Relaxed crystal structures

Ti3Ga2Al (P4/mmm), relaxed in r2SCAN:
{"group": "P4/mmm", "cell": {"a": 2.8, "c": 11.976}, "sites": [["Al", "1a", 0, 0, 0], ["Ti", "2h", 0.5, 0.5, 0.1708], ["Ga", "2g", 0, 0, 0.3353], ["Ti", "1d", 0.5, 0.5, 0.5]]}

Ti3In2Sn (P4/mmm), relaxed in r2SCAN:
{"group": "P4/mmm", "cell": {"a": 3.01, "c": 12.77}, "sites": [["Sn", "1a", 0, 0, 0], ["Ti", "2h", 0.5, 0.5, 0.1643], ["In", "2g", 0, 0, 0.3323], ["Ti", "1d", 0.5, 0.5, 0.5]]}

Ti3Cd2Al (P4mm), relaxed in r2SCAN:
{"group": "P4mm", "cell": {"a": 2.858, "c": 13.183}, "sites": [["Al", "1a", 0, 0, 0], ["Ti", "1b", 0.5, 0.5, 0.1434], ["Cd", "1a", 0, 0, 0.3174], ["Ti", "1b", 0.5, 0.5, 0.4961], ["Ti", "1a", 0, 0, 0.6526], ["Cd", "1b", 0.5, 0.5, 0.8281]]}

Ti3CH2 (R3m), relaxed in r2SCAN:
{"group": "R3m", "cell": {"a": 3.053, "c": 22.407}, "sites": [["Ti", "3a", 0, 0, 0], ["Ti", "3a", 0, 0, 0.4394], ["Ti", "3a", 0, 0, 0.2127], ["C", "3a", 0, 0, 0.7193], ["H", "3a", 0, 0, 0.9121], ["H", "3a", 0, 0, 0.2974]]}

Ti3GeSi2 (Cmcm), relaxed in r2SCAN:
{"group": "Cmcm", "cell": {"a": 3.545, "b": 9.431, "c": 10.864}, "sites": [["Ti", "4c", 0, 0.1384, 0.25], ["Ti", "8f", 0, 0.1455, 0.5794], ["Ge", "4c", 0, 0.4095, 0.25], ["Si", "8f", 0, 0.4163, 0.5826]]}

Ti3GeSi2 (Pnma), relaxed in r2SCAN:
{"group": "Pnma", "cell": {"a": 6.566, "b": 10.992, "c": 5.028}, "sites": [["Ti", "4c", 0.1788, 0.25, 0.1364], ["Ti", "8d", 0.175, 0.5797, 0.1259], ["Ge", "4c", 0.0479, 0.25, 0.6549], ["Si", "8d", 0.0448, 0.5824, 0.6466]]}

Ti3AlSi2 (Pnma), relaxed in r2SCAN:
{"group": "Pnma", "cell": {"a": 6.583, "b": 11.071, "c": 5.08}, "sites": [["Ti", "4c", 0.1806, 0.25, 0.1449], ["Ti", "8d", 0.1755, 0.5758, 0.1211], ["Al", "4c", 0.0449, 0.25, 0.6612], ["Si", "8d", 0.0408, 0.5844, 0.6389]]}

Ti3Ge2Si (Pnma), relaxed in r2SCAN:
{"group": "Pnma", "cell": {"a": 6.627, "b": 11.092, "c": 5.068}, "sites": [["Ti", "4c", 0.1733, 0.25, 0.1224], ["Ti", "8d", 0.1783, 0.5876, 0.1355], ["Si", "4c", 0.0454, 0.25, 0.6477], ["Ge", "8d", 0.0493, 0.5842, 0.6575]]}

Ti3Ga2Sn (Immm), relaxed in r2SCAN:
{"group": "Immm", "cell": {"a": 12.222, "b": 4.04, "c": 8.115}, "sites": [["Ti", "8m", 0.1643, 0, 0.2574], ["Ti", "4j", 0.5, 0, 0.2373], ["Ga", "2a", 0, 0, 0], ["Ga", "2c", 0.5, 0.5, 0], ["Ga", "4e", 0.3376, 0, 0], ["Sn", "4f", 0.1647, 0.5, 0]]}

Ti3InGa2 (Pmma), relaxed in r2SCAN:
{"group": "Pmma", "cell": {"a": 4.056, "b": 4.086, "c": 12.056}, "sites": [["In", "2e", 0.25, 0, 0.09], ["Ga", "2e", 0.25, 0, 0.7396], ["Ga", "2e", 0.25, 0, 0.4196], ["Ti", "2f", 0.25, 0.5, 0.9072], ["Ti", "2f", 0.25, 0.5, 0.2635], ["Ti", "2f", 0.25, 0.5, 0.5781]]}

Ti3In2Pb (Pmma), relaxed in r2SCAN:
{"group": "Pmma", "cell": {"a": 4.285, "b": 4.303, "c": 12.953}, "sites": [["Pb", "2e", 0.25, 0, 0.0916], ["In", "2e", 0.25, 0, 0.7395], ["In", "2e", 0.25, 0, 0.4193], ["Ti", "2f", 0.25, 0.5, 0.9142], ["Ti", "2f", 0.25, 0.5, 0.2562], ["Ti", "2f", 0.25, 0.5, 0.5801]]}
